Relaxed structures: Pnma SnS(100) on P-4m2 HgCdTe2(100) [zincblende (110)]

5 cells of SnS(100) on 3 of HgCdTe2(100), with [001] along [010]; the film is strained by +4.1% and −0.7% in the plane and −1.1% along its normal. The learned potential PET-MAD placed the film on the substrate, for up to three pairs of terminations. DFT then relaxed up to 6 Å on each side of the interface, with the rest of the substrate held and the rest of the film rigid, and the same atoms of each slab alone.

The interface (15 Cd, 15 Hg, 40 S, 40 Sn and 30 Te atoms), relaxed in r2SCAN+rVV10:
140
Lattice="4.6089 0 0 0 19.6655 0 0 0 57.6" pbc="T T F"
Te 2.302 4.779 6.952
Te 2.302 11.334 6.952
Te 2.302 17.889 6.952
Hg 4.608 6.106 7.75
Hg 4.608 12.661 7.75
Hg 4.608 19.216 7.75
Cd 2.307 3.359 9.392
Cd 2.307 9.914 9.392
Cd 2.307 16.469 9.392
Te 0.002 1.704 9.494
Te 0.002 8.259 9.494
Te 0.002 14.814 9.494
Hg 0 0 11.774
Te 2.304 4.909 11.774
Hg 0 6.555 11.774
Te 2.304 11.464 11.774
Hg 0 13.11 11.774
Te 2.304 18.02 11.774
Te 0 1.646 14.079
Cd 2.304 3.278 14.079
Te 0 8.201 14.079
Cd 2.304 9.833 14.079
Te 0 14.756 14.079
Cd 2.304 16.388 14.079
Hg 0 0 16.383
Te 2.304 4.909 16.383
Hg 0 6.555 16.383
Te 2.304 11.464 16.383
Hg 0 13.11 16.383
Te 2.304 18.02 16.383
Te 0 1.646 18.688
Cd 2.304 3.278 18.688
Te 0 8.201 18.688
Cd 2.304 9.833 18.688
Te 0 14.756 18.688
Cd 2.304 16.388 18.688
Hg 0 0 20.992
Te 2.304 4.909 20.992
Hg 0 6.555 20.992
Te 2.304 11.464 20.992
Hg 0 13.11 20.992
Te 2.304 18.02 20.992
Te 0 1.646 23.297
Cd 2.304 3.278 23.297
Te 0 8.201 23.297
Cd 2.304 9.833 23.297
Te 0 14.756 23.297
Cd 2.304 16.388 23.297
Te 2.3 4.98 25.537
Te 2.311 11.519 25.57
Te 2.316 18.029 25.62
Hg 0.004 0.06 25.682
Hg 4.597 6.653 25.664
Hg 0.001 13.226 25.695
Cd 2.371 2.902 27.346
Cd 2.327 9.417 27.376
Cd 2.38 16.047 27.592
Te 0.064 1.545 28.066
Te 0.025 8.033 28.072
Te 0.072 14.575 28.125
Sn 2.941 1.42 31.145
Sn 2.985 5.371 31.121
Sn 2.965 13.233 31.122
Sn 3.001 17.144 31.105
Sn 2.961 9.295 31.175
S 0.077 3.388 31.488
S 0.085 11.262 31.467
S 0.072 19.11 31.479
S 0.073 7.336 31.579
S 0.079 15.2 31.554
S 2.38 17.163 33.624
S 2.381 1.416 33.71
S 2.382 5.357 33.657
S 2.381 9.304 33.711
S 2.385 13.235 33.684
Sn 0.658 3.391 34.045
Sn 0.652 11.277 34.038
Sn 0.647 19.12 34.04
Sn 0.667 7.323 34.109
Sn 0.671 15.197 34.091
Sn 4.001 1.433 36.668
Sn 4.001 5.366 36.668
Sn 4.001 9.299 36.668
Sn 4.001 13.232 36.668
Sn 4.001 17.165 36.668
S 2.272 3.394 37.019
S 2.272 7.327 37.019
S 2.272 11.26 37.019
S 2.272 15.193 37.019
S 2.272 19.126 37.019
S 4.575 1.427 39.25
S 4.575 5.36 39.25
S 4.575 9.293 39.25
S 4.575 13.226 39.25
S 4.575 17.16 39.25
Sn 1.691 3.398 39.6
Sn 1.691 7.331 39.6
Sn 1.691 11.264 39.6
Sn 1.691 15.197 39.6
Sn 1.691 19.13 39.6
Sn 2.941 1.439 42.188
Sn 2.941 5.372 42.188
Sn 2.941 9.305 42.188
Sn 2.941 13.239 42.188
Sn 2.941 17.172 42.188
S 0.059 3.41 42.539
S 0.059 7.343 42.539
S 0.059 11.276 42.539
S 0.059 15.21 42.539
S 0.059 19.143 42.539
S 2.367 1.444 44.769
S 2.367 5.377 44.769
S 2.367 9.31 44.769
S 2.367 13.243 44.769
S 2.367 17.176 44.769
Sn 0.641 3.403 45.119
Sn 0.641 7.336 45.119
Sn 0.641 11.269 45.119
Sn 0.641 15.202 45.119
Sn 0.641 19.135 45.119
Sn 4.035 1.44 47.742
Sn 4.035 5.373 47.742
Sn 4.035 9.306 47.742
Sn 4.035 13.24 47.742
Sn 4.035 17.173 47.742
S 2.305 3.407 48.095
S 2.305 7.341 48.095
S 2.305 11.274 48.095
S 2.305 15.207 48.095
S 2.305 19.14 48.095
S 0.014 1.441 50.282
S 0.014 5.374 50.282
S 0.014 9.307 50.282
S 0.014 13.24 50.282
S 0.014 17.174 50.282
Sn 1.746 3.408 50.647
Sn 1.746 7.341 50.647
Sn 1.746 11.274 50.647
Sn 1.746 15.207 50.647
Sn 1.746 19.14 50.647

The strained slab of Pnma SnS(100) alone (40 S and 40 Sn atoms), relaxed in r2SCAN+rVV10:
80
Lattice="4.6089 0 0 0 19.6655 0 0 0 33.6" pbc="T T F"
Sn 2.977 1.428 7.06
Sn 2.977 5.362 7.06
Sn 2.977 9.295 7.06
Sn 2.977 13.228 7.06
Sn 2.977 17.161 7.06
S 0.093 3.395 7.413
S 0.093 7.328 7.413
S 0.093 11.261 7.413
S 0.093 15.194 7.413
S 0.093 19.128 7.413
S 2.411 1.428 9.598
S 2.411 5.361 9.598
S 2.411 9.294 9.598
S 2.411 13.227 9.598
S 2.411 17.16 9.598
Sn 0.681 3.395 9.96
Sn 0.681 7.328 9.96
Sn 0.681 11.261 9.96
Sn 0.681 15.194 9.96
Sn 0.681 19.127 9.96
Sn 4.055 1.431 12.574
Sn 4.055 5.364 12.574
Sn 4.055 9.297 12.574
Sn 4.055 13.23 12.574
Sn 4.055 17.163 12.574
S 2.326 3.392 12.925
S 2.326 7.325 12.925
S 2.326 11.258 12.925
S 2.326 15.191 12.925
S 2.326 19.124 12.925
S 0.02 1.425 15.156
S 0.02 5.358 15.156
S 0.02 9.291 15.156
S 0.02 13.224 15.156
S 0.02 17.157 15.156
Sn 1.745 3.396 15.507
Sn 1.745 7.329 15.507
Sn 1.745 11.262 15.507
Sn 1.745 15.195 15.507
Sn 1.745 19.128 15.507
Sn 2.995 1.437 18.095
Sn 2.995 5.37 18.095
Sn 2.995 9.303 18.095
Sn 2.995 13.236 18.095
Sn 2.995 17.169 18.095
S 0.113 3.408 18.445
S 0.113 7.341 18.445
S 0.113 11.274 18.445
S 0.113 15.207 18.445
S 0.113 19.14 18.445
S 2.421 1.441 20.675
S 2.421 5.375 20.675
S 2.421 9.308 20.675
S 2.421 13.241 20.675
S 2.421 17.174 20.675
Sn 0.695 3.401 21.025
Sn 0.695 7.334 21.025
Sn 0.695 11.267 21.025
Sn 0.695 15.2 21.025
Sn 0.695 19.133 21.025
Sn 4.089 1.438 23.648
Sn 4.089 5.371 23.648
Sn 4.089 9.304 23.648
Sn 4.089 13.237 23.648
Sn 4.089 17.171 23.648
S 2.359 3.405 24.001
S 2.359 7.338 24.001
S 2.359 11.271 24.001
S 2.359 15.205 24.001
S 2.359 19.138 24.001
S 0.068 1.439 26.188
S 0.068 5.372 26.188
S 0.068 9.305 26.188
S 0.068 13.238 26.188
S 0.068 17.171 26.188
Sn 1.8 3.406 26.553
Sn 1.8 7.339 26.553
Sn 1.8 11.272 26.553
Sn 1.8 15.205 26.553
Sn 1.8 19.138 26.553

The interface (15 Cd, 15 Hg, 40 S, 40 Sn and 30 Te atoms), relaxed in r2SCAN+rVV10:
140
Lattice="4.6089 0 0 0 19.6655 0 0 0 57.6" pbc="T T F"
Te 0.003 1.51 6.923
Te 0.003 8.066 6.923
Te 0.003 14.621 6.923
Cd 2.307 2.846 7.743
Cd 2.307 9.401 7.743
Cd 2.307 15.956 7.743
Hg 0.003 0.12 9.346
Hg 0.003 6.675 9.346
Hg 0.003 13.23 9.346
Te 2.305 4.975 9.514
Te 2.305 11.53 9.514
Te 2.305 18.086 9.514
Te 0 1.646 11.768
Cd 2.304 3.278 11.768
Te 0 8.201 11.768
Cd 2.304 9.833 11.768
Te 0 14.756 11.768
Cd 2.304 16.388 11.768
Hg 0 0 14.072
Te 2.304 4.909 14.072
Hg 0 6.555 14.072
Te 2.304 11.464 14.072
Hg 0 13.11 14.072
Te 2.304 18.02 14.072
Te 0 1.646 16.377
Cd 2.304 3.278 16.377
Te 0 8.201 16.377
Cd 2.304 9.833 16.377
Te 0 14.756 16.377
Cd 2.304 16.388 16.377
Hg 0 0 18.681
Te 2.304 4.909 18.681
Hg 0 6.555 18.681
Te 2.304 11.464 18.681
Hg 0 13.11 18.681
Te 2.304 18.02 18.681
Te 0 1.646 20.986
Cd 2.304 3.278 20.986
Te 0 8.201 20.986
Cd 2.304 9.833 20.986
Te 0 14.756 20.986
Cd 2.304 16.388 20.986
Hg 0 0 23.29
Te 2.304 4.909 23.29
Hg 0 6.555 23.29
Te 2.304 11.464 23.29
Hg 0 13.11 23.29
Te 2.304 18.02 23.29
Te 4.596 8.258 25.549
Te 4.608 14.818 25.544
Te 0.01 1.666 25.6
Cd 2.313 3.328 25.673
Cd 2.287 9.895 25.652
Cd 2.303 16.463 25.657
Hg 0.079 6.137 27.327
Hg 0.014 12.658 27.277
Hg 0.041 19.228 27.433
Te 2.321 11.339 28.047
Te 2.375 4.801 28.07
Te 2.345 17.837 28.085
Sn 0.626 0.49 31.156
Sn 0.592 4.429 31.177
Sn 0.626 8.368 31.154
Sn 0.589 12.293 31.206
Sn 0.615 16.243 31.155
S 2.329 2.459 31.507
S 2.329 6.397 31.534
S 2.331 14.262 31.495
S 2.324 10.331 31.588
S 2.33 18.207 31.599
S 0.026 0.509 33.686
S 0.027 4.431 33.732
S 0.024 8.362 33.687
S 0.026 12.305 33.746
S 0.028 16.233 33.702
Sn 2.902 2.468 34.072
Sn 2.908 6.398 34.086
Sn 2.913 10.327 34.123
Sn 2.901 14.275 34.066
Sn 2.924 18.203 34.129
Sn 1.644 0.504 36.7
Sn 1.644 4.437 36.7
Sn 1.644 8.37 36.7
Sn 1.644 12.303 36.7
Sn 1.644 16.236 36.7
S 4.524 2.465 37.05
S 4.524 6.398 37.05
S 4.524 10.331 37.05
S 4.524 14.264 37.05
S 4.524 18.197 37.05
S 2.217 0.498 39.281
S 2.217 4.431 39.281
S 2.217 8.364 39.281
S 2.217 12.297 39.281
S 2.217 16.23 39.281
Sn 3.942 2.469 39.632
Sn 3.942 6.402 39.632
Sn 3.942 10.335 39.632
Sn 3.942 14.268 39.632
Sn 3.942 18.201 39.632
Sn 0.584 0.51 42.22
Sn 0.584 4.443 42.22
Sn 0.584 8.376 42.22
Sn 0.584 12.309 42.22
Sn 0.584 16.242 42.22
S 2.311 2.481 42.57
S 2.311 6.414 42.57
S 2.311 10.347 42.57
S 2.311 14.28 42.57
S 2.311 18.213 42.57
S 0.009 0.514 44.8
S 0.009 4.448 44.8
S 0.009 8.381 44.8
S 0.009 12.314 44.8
S 0.009 16.247 44.8
Sn 2.892 2.474 45.15
Sn 2.892 6.407 45.15
Sn 2.892 10.34 45.15
Sn 2.892 14.273 45.15
Sn 2.892 18.206 45.15
Sn 1.677 0.511 47.773
Sn 1.677 4.444 47.773
Sn 1.677 8.377 47.773
Sn 1.677 12.31 47.773
Sn 1.677 16.244 47.773
S 4.557 2.478 48.126
S 4.557 6.411 48.126
S 4.557 10.345 48.126
S 4.557 14.278 48.126
S 4.557 18.211 48.126
S 2.265 0.512 50.313
S 2.265 4.445 50.313
S 2.265 8.378 50.313
S 2.265 12.311 50.313
S 2.265 16.244 50.313
Sn 3.997 2.479 50.678
Sn 3.997 6.412 50.678
Sn 3.997 10.345 50.678
Sn 3.997 14.278 50.678
Sn 3.997 18.211 50.678
